Relaxed structures from a DFT study of (benzene)(1,3-cyclohexadiene)ruthenium adsorbed on bare monoclinic WO3(001)

They can include metastable forms and reference structures, such as a clean host or a free molecule. Learned potentials proposed many of the starting structures, and made any amorphous part.

A slab (C12H14O96RuW32), relaxed in r2SCAN+rVV10 with the first 64 atoms held:
155
Lattice="10.4162 0 0 -0.0416 10.4161 0 0 0 37" pbc="T T F"
O 4.424 1.112 5
O 9.318 1.441 5.007
O 9.612 6.32 5
O 4.089 6.649 5.007
W 4.149 1.048 6.661
W 9.277 1.123 6.662
O 8.126 4.812 6.746
O 2.88 4.854 6.699
W 4.048 6.331 6.662
W 9.336 6.256 6.661
O 2.897 10.02 6.746
O 8.067 10.062 6.699
O 2.665 2.281 6.782
O 5.561 5.127 6.781
O 7.852 7.489 6.782
O 0.332 10.335 6.781
O 7.856 2.3 7.171
O 0.109 2.528 7.24
O 5.28 2.561 7.194
O 0.368 5.108 7.168
O 2.628 7.508 7.171
O 5.297 7.737 7.24
O 0.051 7.769 7.194
O 5.555 10.316 7.168
W 1.564 3.659 7.407
W 6.673 3.763 7.408
W 6.751 8.867 7.407
W 1.444 8.971 7.408
O 9.296 0.739 8.964
O 3.805 1.02 8.976
O 4.067 5.947 8.964
O 8.992 6.228 8.976
O 1.916 3.687 9.095
O 6.723 4.072 9.104
O 7.103 8.895 9.095
O 1.494 9.28 9.104
W 4.215 0.994 10.665
W 9.344 1.102 10.664
O 0.459 2.131 10.727
O 5.624 2.179 10.667
O 8.207 2.538 10.728
O 0.05 4.708 10.725
W 9.402 6.202 10.665
W 4.115 6.31 10.664
O 5.646 7.339 10.727
O 0.395 7.387 10.667
O 2.978 7.746 10.728
O 5.237 9.916 10.725
O 3.039 2.491 11.233
O 5.211 4.751 11.222
O 2.626 5.152 11.223
O 8.226 7.699 11.233
O -0.018 9.959 11.222
O 7.813 10.36 11.223
W 1.601 3.622 11.293
W 6.707 3.693 11.293
O 7.883 5.107 11.284
W 6.788 8.83 11.293
W 1.478 8.902 11.293
O 2.654 10.315 11.284
O 4.554 1.029 12.857
O 9.432 1.367 12.868
O 9.741 6.237 12.857
O 4.203 6.575 12.868
O 6.741 3.263 12.979
O 1.203 3.593 12.991
O 1.508 8.469 12.978
O 6.383 8.8 12.985
O 8.246 9.928 14.54
W 9.453 0.919 14.551
W 4.152 0.993 14.55
O 2.724 2.14 14.608
O 3.06 4.724 14.554
O 8.318 4.683 14.634
O 5.737 5.09 14.641
W 4.229 6.134 14.553
W 9.335 6.209 14.55
O 7.905 7.348 14.592
O 3.088 9.886 14.62
O 0.509 10.298 14.637
O 7.971 2.095 15.11
O 5.299 2.497 15.111
O 0.483 5.128 15.119
O 2.736 7.301 15.109
O 0.067 7.706 15.119
O 5.676 10.338 15.117
O 0.135 2.445 15.184
W 6.819 3.521 15.192
W 1.532 3.625 15.172
O 5.315 7.656 15.182
W 1.591 8.73 15.19
W 6.722 8.83 15.179
O 9.411 0.535 16.722
O 3.86 0.947 16.717
O 4.198 5.775 16.74
O 9.014 6.193 16.734
O 1.956 3.609 16.87
O 6.862 3.86 16.9
O 7.152 8.795 16.863
O 1.65 9.08 16.896
W 9.441 0.884 18.413
W 4.176 0.959 18.412
W 4.222 6.105 18.435
W 9.338 6.199 18.428
O 0.196 2.342 18.544
O 0.385 5.011 18.614
O 5.401 7.536 18.63
O 5.58 10.2 18.618
O 8.049 2.126 18.721
O 2.824 7.342 18.737
O 0.157 7.586 18.723
O 5.378 2.356 18.76
O 2.814 2.136 19.022
W 1.566 3.58 19.077
O 3.021 4.807 19.136
O 8.287 4.783 19.105
O 5.593 4.992 19.094
O 8.016 7.343 19.11
O 3.062 10.004 19.126
O 8.219 10.013 19.13
O 0.379 10.23 19.084
W 6.846 3.535 19.212
W 1.609 8.751 19.209
W 6.761 8.791 19.19
O 1.25 3.529 20.776
O 6.832 3.319 20.901
H 0.454 5.922 20.899
O 1.59 8.544 20.898
O 6.439 8.81 20.855
H 4.204 2.949 20.974
H 2.534 1.108 21.175
H 9.389 4.233 21.46
C 3.81 2.675 21.944
C 0.226 5.94 21.965
C 2.875 1.631 22.059
H 10.24 6.938 22.169
C 9.639 4.836 22.332
H 2.347 6.41 22.361
H 8.69 5.265 22.678
C 1.523 5.805 22.723
H 4.957 4.184 22.975
C 4.217 3.401 23.079
Ru 1.913 3.642 23.062
C 2.266 1.364 23.299
H 1.513 0.591 23.372
C 10.179 3.941 23.416
H 9.599 3.046 23.628
C 1.51 5.46 24.092
C 3.676 3.075 24.343
C 2.69 2.066 24.453
C 0.553 4.463 24.47
H 2.25 5.813 24.801
H 3.987 3.623 25.223
H 2.252 1.837 25.417
H 0.551 4.051 25.473

The free adsorbate (C12H14Ru), relaxed in r2SCAN+rVV10:
27
C12H14Ru
Ru -0.19 0.337 0.279
C -1.59 2.023 -0.103
C -0.593 2.02 -1.11
C 0.777 2.035 -0.766
C 1.139 2.064 0.612
C 0.154 2.109 1.621
C -1.216 2.038 1.265
H -2.634 1.959 -0.38
H -0.883 1.946 -2.15
H 1.537 2.002 -1.533
H 2.185 2.026 0.888
H 0.447 2.117 2.663
H -1.977 2.017 2.034
C 1.425 -2.078 -0.698
C 0.138 -2.114 -1.531
C -0.963 -1.344 -0.83
C -1.181 -1.522 0.575
C 0.014 -1.492 1.35
C 1.202 -1.291 0.578
H 1.764 -3.094 -0.456
H 2.236 -1.613 -1.265
H 0.307 -1.674 -2.518
H -0.185 -3.148 -1.709
H -1.852 -1.17 -1.432
H -2.161 -1.567 1.037
H -0.009 -1.511 2.434
H 2.106 -1.073 1.143
